Relaxed structures from a DFT study of CH2CHC adsorbed on Si-terminated PtSi(011) (axes b < a < c)

They can include metastable forms and reference structures, such as a clean host or a free molecule. Learned potentials proposed many of the starting structures, and made any amorphous part.

A slab (C3H3Pt48Si48), relaxed in rev-vdW-DF2 with the first 48 atoms held:
102
Lattice="13.2958 0 0 -5.9615 11.8844 0 0 0 25" pbc="T T F"
Si 6.135 1.099 6
Si 12.101 1.52 6
Si 1.321 4.07 6
Si 7.286 4.491 6
Si -3.494 7.041 6
Si 2.472 7.462 6
Si 4.988 10.012 6
Si -2.342 10.433 6
Pt 3.877 0.831 6.859
Pt 8.06 2.352 6.859
Pt -0.938 3.802 6.859
Pt 3.245 5.323 6.859
Pt 7.544 6.773 6.859
Pt -1.569 8.294 6.859
Pt 2.729 9.744 6.859
Pt 6.912 11.265 6.859
Pt 10.164 0.376 7.21
Pt 1.167 1.826 7.21
Pt 5.35 3.347 7.21
Pt 9.648 4.797 7.21
Pt 0.535 6.318 7.21
Pt 4.834 7.768 7.21
Pt -4.279 9.289 7.21
Pt 0.019 10.739 7.21
Si 7.906 0.108 8.069
Si 10.422 2.658 8.069
Si 3.091 3.079 8.069
Si 5.607 5.629 8.069
Si -1.723 6.051 8.069
Si 0.793 8.601 8.069
Si 6.758 9.022 8.069
Si -4.021 11.572 8.069
Si 4.608 0.151 9.099
Si 7.124 2.701 9.099
Si -0.206 3.122 9.099
Si 2.31 5.672 9.099
Si 8.275 6.093 9.099
Si -2.505 8.643 9.099
Si 3.461 9.065 9.099
Si 5.977 11.615 9.099
Pt 0.567 0.984 9.958
Pt 4.866 2.433 9.958
Pt 9.049 3.955 9.958
Pt 0.051 5.405 9.958
Pt 4.234 6.926 9.958
Pt 8.533 8.376 9.958
Pt -0.58 9.897 9.958
Pt 3.719 11.347 9.958
Pt 6.949 0.47 10.26
Pt 11.174 1.968 10.265
Pt 2.139 3.444 10.261
Pt 6.365 4.942 10.256
Pt -2.677 6.414 10.268
Pt 1.546 7.91 10.257
Pt 5.8 9.382 10.275
Pt -3.269 10.876 10.259
Si 2.85 1.288 11.098
Si 8.94 1.639 11.121
Si -1.968 4.271 11.118
Si 4.109 4.639 11.106
Si 6.529 7.245 11.112
Si -0.683 7.579 11.119
Si 1.695 10.212 11.12
Si 7.794 10.55 11.124
Si -0.445 1.196 12.287
Si 5.539 1.63 12.304
Si 8.043 4.195 12.278
Si 0.718 4.605 12.294
Si 3.226 7.156 12.281
Si 9.205 7.591 12.284
Si -1.569 10.128 12.286
Si 4.378 10.557 12.286
Pt 10.531 0.98 13.042
Pt 1.53 2.395 13.042
Pt 5.708 3.94 12.966
Pt 10.022 5.394 13.045
Pt 0.902 6.918 13.029
Pt -3.892 9.896 13.03
Pt 5.192 8.36 13.085
Pt 0.397 11.338 13.058
Pt 3.568 0.428 13.199
Pt 7.841 1.903 13.208
Pt -1.233 3.385 13.191
Pt 2.995 4.855 13.245
Pt 7.267 6.39 13.21
Pt -1.791 7.832 13.2
Pt 2.429 9.34 13.202
Pt 6.673 10.788 13.201
Si 3.789 2.718 14.11
Si 5.023 6.166 14.107
Si 1.281 0.152 14.154
Si 9.784 3.147 14.165
Si -1.002 5.675 14.162
Si 7.518 8.674 14.178
Si 0.15 9.069 14.165
Si 2.673 11.631 14.167
C 3.89 5.336 15.234
C 3.664 2.989 16.017
H 2.587 2.818 16.202
C 4.076 4.409 16.191
H 4.237 2.298 16.652
H 4.726 4.653 17.043

A slab (C3H3Pt48Si48), relaxed in rev-vdW-DF2 with the first 48 atoms held:
102
Lattice="13.2958 0 0 -5.9615 11.8844 0 0 0 25" pbc="T T F"
Si 6.135 1.099 6
Si 12.101 1.52 6
Si 1.321 4.07 6
Si 7.286 4.491 6
Si -3.494 7.041 6
Si 2.472 7.462 6
Si 4.988 10.012 6
Si -2.342 10.433 6
Pt 3.877 0.831 6.859
Pt 8.06 2.352 6.859
Pt -0.938 3.802 6.859
Pt 3.245 5.323 6.859
Pt 7.544 6.773 6.859
Pt -1.569 8.294 6.859
Pt 2.729 9.744 6.859
Pt 6.912 11.265 6.859
Pt 10.164 0.376 7.21
Pt 1.167 1.826 7.21
Pt 5.35 3.347 7.21
Pt 9.648 4.797 7.21
Pt 0.535 6.318 7.21
Pt 4.834 7.768 7.21
Pt -4.279 9.289 7.21
Pt 0.019 10.739 7.21
Si 7.906 0.108 8.069
Si 10.422 2.658 8.069
Si 3.091 3.079 8.069
Si 5.607 5.629 8.069
Si -1.723 6.051 8.069
Si 0.793 8.601 8.069
Si 6.758 9.022 8.069
Si -4.021 11.572 8.069
Si 4.608 0.151 9.099
Si 7.124 2.701 9.099
Si -0.206 3.122 9.099
Si 2.31 5.672 9.099
Si 8.275 6.093 9.099
Si -2.505 8.643 9.099
Si 3.461 9.065 9.099
Si 5.977 11.615 9.099
Pt 0.567 0.984 9.958
Pt 4.866 2.433 9.958
Pt 9.049 3.955 9.958
Pt 0.051 5.405 9.958
Pt 4.234 6.926 9.958
Pt 8.533 8.376 9.958
Pt -0.58 9.897 9.958
Pt 3.719 11.347 9.958
Pt 6.356 4.944 10.248
Pt 6.953 0.471 10.264
Pt 11.175 1.969 10.266
Pt 2.129 3.436 10.252
Pt -2.68 6.413 10.264
Pt 1.543 7.906 10.259
Pt 5.807 9.388 10.263
Pt -3.267 10.88 10.256
Si 2.844 1.296 11.123
Si 8.943 1.642 11.118
Si -1.976 4.273 11.122
Si 4.097 4.623 11.107
Si 6.547 7.236 11.103
Si -0.688 7.579 11.121
Si 1.697 10.211 11.121
Si 7.792 10.565 11.115
Si -0.431 1.224 12.289
Si 5.518 1.614 12.287
Si 8.035 4.195 12.284
Si 0.71 4.619 12.295
Si 3.208 7.178 12.284
Si 9.185 7.571 12.298
Si -1.578 10.13 12.284
Si 4.39 10.554 12.286
Pt 10.541 0.973 13.043
Pt 1.537 2.438 13.033
Pt 5.687 3.939 12.966
Pt 5.198 8.357 12.991
Pt -3.911 9.889 13.027
Pt 0.398 11.333 13.048
Pt 10.011 5.393 13.053
Pt 0.901 6.924 13.053
Pt 3.565 0.407 13.203
Pt 7.824 1.896 13.19
Pt -1.249 3.395 13.198
Pt 3.014 4.877 13.247
Pt 7.23 6.383 13.242
Pt -1.798 7.838 13.203
Pt 2.425 9.349 13.21
Pt 6.699 10.824 13.213
Si 3.818 2.702 14.135
Si 4.933 6.088 14.124
Si 7.504 8.689 14.122
Si 1.294 0.18 14.168
Si 9.759 3.131 14.155
Si -1.012 5.684 14.168
Si 0.14 9.084 14.168
Si 2.675 11.64 14.163
C 6.185 6.427 15.347
H 8.773 7.612 15.918
C 7.821 8.172 15.957
C 6.64 7.307 16.246
H 7.931 9.017 16.651
H 6.027 7.543 17.127
